Relaxed structures from a DFT study of these cases:
- Sn in place of one Ni atom 0.1 Å below the Ni/Si-terminated NiSi(010) surface; axes b < a < c
- Sn in place of one Ni atom 3.3 Å below the Ni/Si-terminated NiSi(010) surface; axes b < a < c
- Sn in place of one Ni atom 5.0 Å below the Ni/Si-terminated NiSi(010) surface; axes b < a < c

They can include metastable forms, forms that only their symmetry keeps from distorting, and reference structures, such as a clean host or a free molecule. Many lattices were held, and may come from another functional. Learned potentials proposed many of the starting structures, and made any amorphous part.

A slab (27 Ni, 28 Si and 1 Sn atoms), relaxed in rev-vdW-DF2 with the first 16 atoms held:
56
Lattice="7.6088 0 0 -0.6272 7.5829 0 0 0 23.6" pbc="T T F"
Ni 6.301 1.15 5.5
Ni 0.941 2.583 5.5
Si 3.208 2.787 5.5
Si 6.317 3.427 5.5
Ni 2.183 4.942 5.5
Ni 4.431 6.374 5.5
Si 6.699 6.578 5.5
Si 2.199 7.218 5.5
Si 4.782 0.365 7.181
Si 0.283 1.005 7.181
Ni 2.55 1.209 7.181
Ni 4.799 2.641 7.181
Si 0.664 4.156 7.181
Si 3.774 4.796 7.181
Ni 6.041 5 7.181
Ni 0.681 6.433 7.181
Si 3.191 2.79 8.838
Si 6.316 3.414 8.836
Si 6.688 6.581 8.839
Si 2.205 7.213 8.843
Ni 6.289 1.138 8.865
Ni 0.926 2.574 8.87
Ni 2.174 4.934 8.88
Ni 4.421 6.366 8.877
Si 4.773 0.367 10.542
Si 0.282 0.986 10.525
Ni 2.557 1.212 10.531
Ni 4.793 2.641 10.514
Si 0.643 4.152 10.53
Si 3.781 4.783 10.536
Ni 6.044 4.999 10.525
Ni 0.684 6.443 10.52
Ni 6.302 1.145 12.219
Ni 0.933 2.543 12.186
Si 3.194 2.797 12.212
Si 6.289 3.395 12.185
Ni 2.167 4.936 12.161
Ni 4.419 6.389 12.21
Si 6.693 6.598 12.185
Si 2.219 7.227 12.214
Si 0.605 4.106 13.821
Ni 6.008 5.01 13.755
Ni 0.691 6.406 13.808
Si 4.924 0.465 13.938
Si 0.297 0.916 13.902
Ni 2.604 1.177 13.942
Ni 4.736 2.737 13.932
Si 3.694 4.879 13.93
Ni 0.817 2.467 15.424
Ni 4.615 6.429 15.412
Si 3.053 2.936 15.492
Si 6.327 3.457 15.526
Ni 1.921 4.935 15.483
Si 2.428 7.109 15.454
Si 7.091 5.785 15.77
Sn 6.681 0.716 16.569

A slab (27 Ni, 28 Si and 1 Sn atoms), relaxed in rev-vdW-DF2 with the first 16 atoms held:
56
Lattice="7.6088 0 0 -0.6272 7.5829 0 0 0 23.6" pbc="T T F"
Ni 6.301 1.15 5.5
Ni 0.941 2.583 5.5
Si 3.208 2.787 5.5
Si 6.317 3.427 5.5
Ni 2.183 4.942 5.5
Ni 4.431 6.374 5.5
Si 6.699 6.578 5.5
Si 2.199 7.218 5.5
Si 4.782 0.365 7.181
Si 0.283 1.005 7.181
Ni 2.55 1.209 7.181
Ni 4.799 2.641 7.181
Si 0.664 4.156 7.181
Si 3.774 4.796 7.181
Ni 6.041 5 7.181
Ni 0.681 6.433 7.181
Si 3.191 2.791 8.833
Si 6.321 3.413 8.836
Si 6.685 6.583 8.838
Si 2.206 7.213 8.839
Ni 6.29 1.138 8.863
Ni 0.927 2.573 8.877
Ni 2.173 4.935 8.865
Ni 4.42 6.364 8.882
Si 4.761 0.373 10.529
Si 0.279 0.991 10.533
Ni 2.555 1.213 10.52
Ni 4.796 2.641 10.508
Si 0.654 4.169 10.523
Si 3.769 4.763 10.529
Ni 6.043 4.998 10.523
Ni 0.683 6.442 10.515
Ni 6.291 1.145 12.218
Ni 0.946 2.575 12.155
Si 3.222 2.784 12.233
Si 6.302 3.391 12.178
Ni 2.187 4.937 12.202
Ni 4.413 6.362 12.158
Si 6.694 6.604 12.19
Si 2.19 7.213 12.209
Ni 6.009 5.014 13.748
Si 4.823 0.409 13.835
Si 0.625 4.169 13.804
Si 0.243 0.983 13.9
Ni 2.563 1.185 13.868
Ni 4.796 2.688 13.946
Ni 0.617 6.455 13.915
Si 3.759 4.84 13.954
Ni 0.93 2.535 15.295
Ni 2.056 4.908 15.435
Si 6.532 3.506 15.539
Ni 4.524 6.502 15.452
Si 2.303 7.147 15.461
Si 3.142 2.831 15.582
Si 6.804 5.992 15.747
Sn 5.253 1.379 16.656

A slab (27 Ni, 28 Si and 1 Sn atoms), relaxed in rev-vdW-DF2 with the first 16 atoms held:
56
Lattice="7.6088 0 0 -0.6272 7.5829 0 0 0 23.6" pbc="T T F"
Ni 6.301 1.15 5.5
Ni 0.941 2.583 5.5
Si 3.208 2.787 5.5
Si 6.317 3.427 5.5
Ni 2.183 4.942 5.5
Ni 4.431 6.374 5.5
Si 6.699 6.578 5.5
Si 2.199 7.218 5.5
Si 4.782 0.365 7.181
Si 0.283 1.005 7.181
Ni 2.55 1.209 7.181
Ni 4.799 2.641 7.181
Si 0.664 4.156 7.181
Si 3.774 4.796 7.181
Ni 6.041 5 7.181
Ni 0.681 6.433 7.181
Si 3.198 2.787 8.841
Si 6.321 3.415 8.835
Si 6.683 6.583 8.835
Si 2.205 7.206 8.84
Ni 6.287 1.142 8.872
Ni 0.931 2.569 8.871
Ni 2.174 4.93 8.878
Ni 4.419 6.363 8.875
Si 4.763 0.371 10.533
Si 0.268 0.98 10.533
Ni 2.545 1.201 10.524
Ni 4.803 2.649 10.526
Si 0.634 4.157 10.517
Si 3.79 4.778 10.524
Ni 6.05 5.003 10.519
Ni 0.674 6.442 10.521
Ni 6.299 1.14 12.218
Ni 0.923 2.562 12.157
Si 3.184 2.772 12.187
Si 6.309 3.435 12.232
Ni 2.183 4.942 12.164
Ni 4.406 6.374 12.183
Si 6.673 6.572 12.213
Si 2.151 7.223 12.237
Si 4.743 0.386 13.84
Ni 4.786 2.621 13.807
Si 0.654 4.179 13.762
Si 3.817 4.732 13.849
Ni 2.505 1.237 13.91
Ni 6.085 5.005 13.923
Ni 0.628 6.474 13.899
Si 0.233 1.084 13.981
Ni 4.302 6.347 15.346
Ni 2.169 4.938 15.427
Ni 0.909 2.738 15.465
Si 3.23 2.867 15.521
Si 6.465 6.776 15.483
Si 2.225 7.221 15.549
Si -0.015 4.802 16.119
Sn 6.035 1.868 16.205

A slab (27 Ni, 28 Si and 1 Sn atoms), relaxed in rev-vdW-DF2 with the first 16 atoms held:
56
Lattice="7.6088 0 0 -0.6272 7.5829 0 0 0 23.6" pbc="T T F"
Ni 6.301 1.15 5.5
Ni 0.941 2.583 5.5
Si 3.208 2.787 5.5
Si 6.317 3.427 5.5
Ni 2.183 4.942 5.5
Ni 4.431 6.374 5.5
Si 6.699 6.578 5.5
Si 2.199 7.218 5.5
Si 4.782 0.365 7.181
Si 0.283 1.005 7.181
Ni 2.55 1.209 7.181
Ni 4.799 2.641 7.181
Si 0.664 4.156 7.181
Si 3.774 4.796 7.181
Ni 6.041 5 7.181
Ni 0.681 6.433 7.181
Si 3.194 2.783 8.848
Si 6.329 3.404 8.821
Si 6.686 6.59 8.83
Si 2.207 7.217 8.848
Ni 6.291 1.137 8.867
Ni 0.935 2.564 8.873
Ni 2.178 4.938 8.869
Ni 4.418 6.365 8.868
Si 4.784 0.363 10.538
Si 0.293 0.976 10.524
Ni 4.799 2.648 10.511
Si 0.645 4.174 10.502
Si 3.769 4.774 10.541
Ni 6.036 5.002 10.464
Ni 0.682 6.444 10.508
Ni 2.563 1.195 10.571
Ni 0.945 2.586 12.144
Ni 6.333 1.158 12.18
Si 6.363 3.463 12.155
Ni 2.169 4.919 12.172
Ni 4.402 6.354 12.191
Si 6.647 6.55 12.171
Si 3.207 2.723 12.251
Si 2.154 7.226 12.287
Si 4.635 0.526 13.715
Si 0.487 0.973 13.778
Ni 4.888 2.734 13.774
Ni 0.619 6.374 13.8
Si 0.728 4.098 13.894
Si 3.795 4.73 13.863
Ni 6.099 4.977 13.893
Ni 6.295 1.131 15.17
Si 2.132 7.373 15.184
Ni 4.298 6.479 15.253
Ni 0.964 2.458 15.393
Ni 2.191 4.976 15.383
Si 6.475 3.333 15.537
Si 6.682 6.741 15.525
Sn 3.457 2.567 16.033
Si 5.461 5.116 16.683

A slab (27 Ni, 28 Si and 1 Sn atoms), relaxed in rev-vdW-DF2 with the first 16 atoms held:
56
Lattice="7.6088 0 0 -0.6272 7.5829 0 0 0 23.6" pbc="T T F"
Ni 6.301 1.15 5.5
Ni 0.941 2.583 5.5
Si 3.208 2.787 5.5
Si 6.317 3.427 5.5
Ni 2.183 4.942 5.5
Ni 4.431 6.374 5.5
Si 6.699 6.578 5.5
Si 2.199 7.218 5.5
Si 4.782 0.365 7.181
Si 0.283 1.005 7.181
Ni 2.55 1.209 7.181
Ni 4.799 2.641 7.181
Si 0.664 4.156 7.181
Si 3.774 4.796 7.181
Ni 6.041 5 7.181
Ni 0.681 6.433 7.181
Si 6.689 6.547 8.842
Ni 6.268 1.14 8.85
Ni 0.924 2.568 8.89
Si 3.185 2.782 8.854
Si 6.305 3.427 8.851
Ni 2.189 4.952 8.87
Ni 4.417 6.366 8.896
Si 2.212 7.228 8.86
Si 0.239 0.868 10.437
Si 0.593 4.275 10.406
Ni 4.808 2.625 10.497
Si 4.804 0.343 10.598
Ni 2.569 1.195 10.594
Si 3.737 4.798 10.586
Ni 6.017 5.031 10.564
Ni 0.718 6.471 10.598
Ni 6.345 1.163 12.299
Si 3.48 2.772 12.312
Si 5.999 3.519 12.303
Ni 2.188 4.916 12.303
Ni 4.453 6.365 12.291
Si 6.732 6.592 12.325
Si 2.24 7.205 12.32
Sn 0.938 2.567 12.371
Si 4.86 0.348 14.018
Ni 2.602 1.184 14.042
Si 3.741 4.831 14.043
Ni 6.02 5.013 14.026
Ni 0.719 6.496 14.024
Ni 4.789 2.637 14.132
Si 0.243 0.852 14.28
Si 0.596 4.338 14.344
Ni 0.92 2.552 15.633
Ni 4.41 6.359 15.616
Ni 6.223 1.085 15.713
Si 3.161 2.87 15.74
Ni 2.233 4.97 15.708
Si 6.355 3.383 15.758
Si 2.309 7.245 15.757
Si 6.676 6.525 15.852

A slab (27 Ni, 28 Si and 1 Sn atoms), relaxed in rev-vdW-DF2 with the first 16 atoms held:
56
Lattice="7.6088 0 0 -0.6272 7.5829 0 0 0 23.6" pbc="T T F"
Ni 6.301 1.15 5.5
Ni 0.941 2.583 5.5
Si 3.208 2.787 5.5
Si 6.317 3.427 5.5
Ni 2.183 4.942 5.5
Ni 4.431 6.374 5.5
Si 6.699 6.578 5.5
Si 2.199 7.218 5.5
Si 4.782 0.365 7.181
Si 0.283 1.005 7.181
Ni 2.55 1.209 7.181
Ni 4.799 2.641 7.181
Si 0.664 4.156 7.181
Si 3.774 4.796 7.181
Ni 6.041 5 7.181
Ni 0.681 6.433 7.181
Si 6.293 3.409 8.841
Ni 4.437 6.351 8.846
Si 2.21 7.184 8.818
Ni 6.301 1.138 8.871
Ni 0.925 2.583 8.886
Si 3.205 2.784 8.856
Ni 2.168 4.919 8.87
Si 6.707 6.584 8.861
Si 4.746 0.349 10.486
Ni 2.561 1.186 10.481
Si 3.791 4.748 10.514
Ni 6.055 4.994 10.512
Ni 0.697 6.442 10.529
Si 0.317 1.064 10.561
Ni 4.764 2.641 10.586
Si 0.66 4.114 10.593
Ni 6.27 1.134 12.098
Ni 2.187 4.938 12.119
Ni 4.422 6.352 12.134
Si 2.887 2.681 12.217
Si 6.398 3.389 12.201
Si 6.689 6.591 12.165
Si 2.231 7.267 12.234
Ni 4.697 2.718 13.629
Si 0.636 4.118 13.674
Si 5.035 0.364 13.832
Ni 0.715 6.389 13.754
Si 3.7 4.867 13.889
Ni 5.963 5.056 13.858
Ni 2.854 1.036 14.116
Sn 0.32 1.118 14.095
Ni 2.026 5.002 15.445
Si 2.954 2.921 15.501
Si 5.941 3.381 15.522
Ni 5.525 6.986 15.609
Si 3.026 6.964 15.666
Ni 0.591 3.018 15.752
Si -0.261 5.485 15.825
Ni 4.665 1.473 15.902
Si 6.854 1.33 16.696

A slab (27 Ni, 28 Si and 1 Sn atoms), relaxed in rev-vdW-DF2 with the first 16 atoms held:
56
Lattice="7.6088 0 0 -0.6272 7.5829 0 0 0 23.6" pbc="T T F"
Ni 6.301 1.15 5.5
Ni 0.941 2.583 5.5
Si 3.208 2.787 5.5
Si 6.317 3.427 5.5
Ni 2.183 4.942 5.5
Ni 4.431 6.374 5.5
Si 6.699 6.578 5.5
Si 2.199 7.218 5.5
Si 4.782 0.365 7.181
Si 0.283 1.005 7.181
Ni 2.55 1.209 7.181
Ni 4.799 2.641 7.181
Si 0.664 4.156 7.181
Si 3.774 4.796 7.181
Ni 6.041 5 7.181
Ni 0.681 6.433 7.181
Si 3.218 2.904 8.75
Si 2.271 7.074 8.693
Ni 6.271 1.157 8.838
Ni 0.895 2.587 8.919
Si 6.269 3.446 8.906
Ni 4.451 6.323 8.901
Si 6.721 6.555 8.887
Ni 2.127 4.89 8.954
Si 5.076 0.247 10.638
Si -0.011 1.002 10.64
Ni 4.74 2.611 10.639
Si 0.594 4.153 10.633
Si 3.742 4.759 10.635
Ni 6.012 4.994 10.633
Ni 0.642 6.447 10.631
Sn 2.533 1.194 10.655
Ni 0.905 2.585 12.339
Ni 2.13 4.888 12.318
Ni 6.268 1.154 12.446
Si 6.263 3.437 12.358
Ni 4.447 6.323 12.366
Si 6.718 6.549 12.376
Si 3.244 2.921 12.549
Si 2.264 7.065 12.606
Si 4.794 0.361 14.116
Si 0.299 1.003 14.09
Ni 2.564 1.206 14.086
Ni 4.807 2.659 14.144
Si 0.658 4.143 14.076
Si 3.777 4.845 14.126
Ni 6.049 4.979 14.068
Ni 0.633 6.416 14.103
Ni 6.3 1.124 15.647
Ni 0.923 2.556 15.64
Ni 2.141 4.911 15.651
Ni 4.385 6.368 15.691
Si 3.17 2.858 15.773
Si 6.416 3.413 15.755
Si 6.643 6.624 15.763
Si 2.227 7.196 15.773
